Relaxed surfaces of CuS (P-3m1)

Miller indices refer to the conventional cell with roughly a = 3.7 Å, c = 22.2 Å. A slab's termination, or an adsorbate's site, needn't be the most stable one. Unless it was free, the lattice is the bulk crystal's, which may come from another functional.

A (0001) slab (8 Cu and 8 S atoms), relaxed in r2SCAN with the first 10 atoms held:
16
Lattice="3.7402 0 0 -1.8701 3.2391 0 0 0 34.2927" pbc="T T F"
S 1.87 1.08 10.181
S 1.87 1.08 12.382
Cu 0 0 13.109
S 0 0 15.334
Cu 0 2.159 15.965
S 0 2.159 18.278
Cu 1.87 1.08 18.915
Cu 0 2.159 20.689
S 1.87 1.08 21.326
Cu 1.87 1.08 23.64
S 0 2.159 7.115
Cu 1.87 1.08 7.167
Cu 0 2.159 9.42
S 0 0 24.27
Cu 0 0 26.546
S 0 2.159 27.079

A (0001) slab with H added as an adsorbate (24 Cu, 1 H and 24 S atoms), relaxed in r2SCAN with the first 39 atoms held:
49
Lattice="0 6.4782 0 -5.6103 3.2391 0 0 0 34.2927" pbc="T T F"
Cu -1.87 1.08 5.917
S -3.74 2.159 5.865
S 0 2.159 5.865
Cu -3.74 4.319 5.917
Cu 0 4.319 5.917
S -1.87 5.399 5.865
Cu -3.74 2.159 8.17
Cu 0 2.159 8.17
Cu -1.87 5.399 8.17
S -1.87 1.08 8.931
S -3.74 4.319 8.931
S 0 4.319 8.931
S -1.87 1.08 11.132
S -3.74 4.319 11.132
S 0 4.319 11.132
Cu 0 0 11.859
Cu -1.87 3.239 11.859
Cu -3.74 6.478 11.859
S 0 0 14.084
S -1.87 3.239 14.084
S -3.74 6.478 14.084
Cu -3.74 2.159 14.715
Cu 0 2.159 14.715
Cu -1.87 5.399 14.715
S -3.74 2.159 17.028
S 0 2.159 17.028
S -1.87 5.399 17.028
Cu -1.87 1.08 17.665
Cu -3.74 4.319 17.665
Cu 0 4.319 17.665
Cu -3.74 2.159 19.439
Cu 0 2.159 19.439
Cu -1.87 5.399 19.439
S -1.87 1.08 20.076
S -3.74 4.319 20.076
S 0 4.319 20.076
Cu -1.87 1.08 22.39
Cu -3.74 4.319 22.39
Cu 0 4.319 22.39
S -1.871 3.24 23.017
S -3.739 6.479 23.017
S 0 6.477 23.017
Cu -1.963 3.293 25.285
Cu 0 6.371 25.285
Cu -3.647 6.532 25.285
S 0 2.159 25.848
S -3.74 2.159 25.914
S -1.87 5.399 25.914
H 0 2.159 27.195

A (0001) slab (24 Cu and 24 S atoms), relaxed in r2SCAN with the first 39 atoms held:
48
Lattice="0 6.4782 0 -5.6103 3.2391 0 0 0 34.2927" pbc="T T F"
Cu -1.87 1.08 5.917
S -3.74 2.159 5.865
S 0 2.159 5.865
Cu -3.74 4.319 5.917
Cu 0 4.319 5.917
S -1.87 5.399 5.865
Cu -3.74 2.159 8.17
Cu 0 2.159 8.17
Cu -1.87 5.399 8.17
S -1.87 1.08 8.931
S -3.74 4.319 8.931
S 0 4.319 8.931
S -1.87 1.08 11.132
S -3.74 4.319 11.132
S 0 4.319 11.132
Cu 0 0 11.859
Cu -1.87 3.239 11.859
Cu -3.74 6.478 11.859
S 0 0 14.084
S -1.87 3.239 14.084
S -3.74 6.478 14.084
Cu -3.74 2.159 14.715
Cu 0 2.159 14.715
Cu -1.87 5.399 14.715
S -3.74 2.159 17.028
S 0 2.159 17.028
S -1.87 5.399 17.028
Cu -1.87 1.08 17.665
Cu -3.74 4.319 17.665
Cu 0 4.319 17.665
Cu -3.74 2.159 19.439
Cu 0 2.159 19.439
Cu -1.87 5.399 19.439
S -1.87 1.08 20.076
S -3.74 4.319 20.076
S 0 4.319 20.076
Cu -1.87 1.08 22.39
Cu -3.74 4.319 22.39
Cu 0 4.319 22.39
S 0 0 23.018
S -1.87 3.239 23.018
S -3.741 6.478 23.018
Cu 0 0.001 25.292
Cu -1.869 3.239 25.292
Cu -3.741 6.478 25.292
S -3.74 2.159 25.828
S 0 2.159 25.834
S -1.87 5.399 25.828

A (0001) slab (24 Cu and 24 S atoms), relaxed in HSE06+D4 with the first 39 atoms held:
48
Lattice="0 6.4782 0 -5.6103 3.2391 0 0 0 34.2927" pbc="T T F"
Cu -1.87 1.08 5.917
S -3.74 2.159 5.865
S 0 2.159 5.865
Cu -3.74 4.319 5.917
Cu 0 4.319 5.917
S -1.87 5.399 5.865
Cu -3.74 2.159 8.17
Cu 0 2.159 8.17
Cu -1.87 5.399 8.17
S -1.87 1.08 8.931
S -3.74 4.319 8.931
S 0 4.319 8.931
S -1.87 1.08 11.132
S -3.74 4.319 11.132
S 0 4.319 11.132
Cu 0 0 11.859
Cu -1.87 3.239 11.859
Cu -3.74 6.478 11.859
S 0 0 14.084
S -1.87 3.239 14.084
S -3.74 6.478 14.084
Cu -3.74 2.159 14.715
Cu 0 2.159 14.715
Cu -1.87 5.399 14.715
S -3.74 2.159 17.028
S 0 2.159 17.028
S -1.87 5.399 17.028
Cu -1.87 1.08 17.665
Cu -3.74 4.319 17.665
Cu 0 4.319 17.665
Cu -3.74 2.159 19.439
Cu 0 2.159 19.439
Cu -1.87 5.399 19.439
S -1.87 1.08 20.076
S -3.74 4.319 20.076
S 0 4.319 20.076
Cu -1.87 1.08 22.39
Cu -3.74 4.319 22.39
Cu 0 4.319 22.39
S 0 0 22.985
S -1.87 3.239 22.985
S -3.74 6.478 22.985
Cu 0 0 25.209
Cu -1.87 3.239 25.209
Cu -3.74 6.478 25.209
S -3.74 2.159 25.673
S 0 2.159 25.673
S -1.87 5.399 25.673

A (0001) slab with H added as an adsorbate (24 Cu, 1 H and 24 S atoms), relaxed in HSE06+D4 with the first 39 atoms held:
49
Lattice="0 6.4782 0 -5.6103 3.2391 0 0 0 34.2927" pbc="T T F"
Cu -1.87 1.08 5.917
S -3.74 2.159 5.865
S 0 2.159 5.865
Cu -3.74 4.319 5.917
Cu 0 4.319 5.917
S -1.87 5.399 5.865
Cu -3.74 2.159 8.17
Cu 0 2.159 8.17
Cu -1.87 5.399 8.17
S -1.87 1.08 8.931
S -3.74 4.319 8.931
S 0 4.319 8.931
S -1.87 1.08 11.132
S -3.74 4.319 11.132
S 0 4.319 11.132
Cu 0 0 11.859
Cu -1.87 3.239 11.859
Cu -3.74 6.478 11.859
S 0 0 14.084
S -1.87 3.239 14.084
S -3.74 6.478 14.084
Cu -3.74 2.159 14.715
Cu 0 2.159 14.715
Cu -1.87 5.399 14.715
S -3.74 2.159 17.028
S 0 2.159 17.028
S -1.87 5.399 17.028
Cu -1.87 1.08 17.665
Cu -3.74 4.319 17.665
Cu 0 4.319 17.665
Cu -3.74 2.159 19.439
Cu 0 2.159 19.439
Cu -1.87 5.399 19.439
S -1.87 1.08 20.076
S -3.74 4.319 20.076
S 0 4.319 20.076
Cu -1.87 1.08 22.39
Cu -3.74 4.319 22.39
Cu 0 4.319 22.39
S -1.873 3.241 22.986
S -3.737 6.48 22.986
S 0 6.475 22.986
Cu -1.952 3.286 25.217
Cu 0 6.384 25.217
Cu -3.658 6.526 25.217
S -3.74 2.159 25.76
S 0 2.159 25.836
S -1.87 5.399 25.76
H 0 2.159 27.178
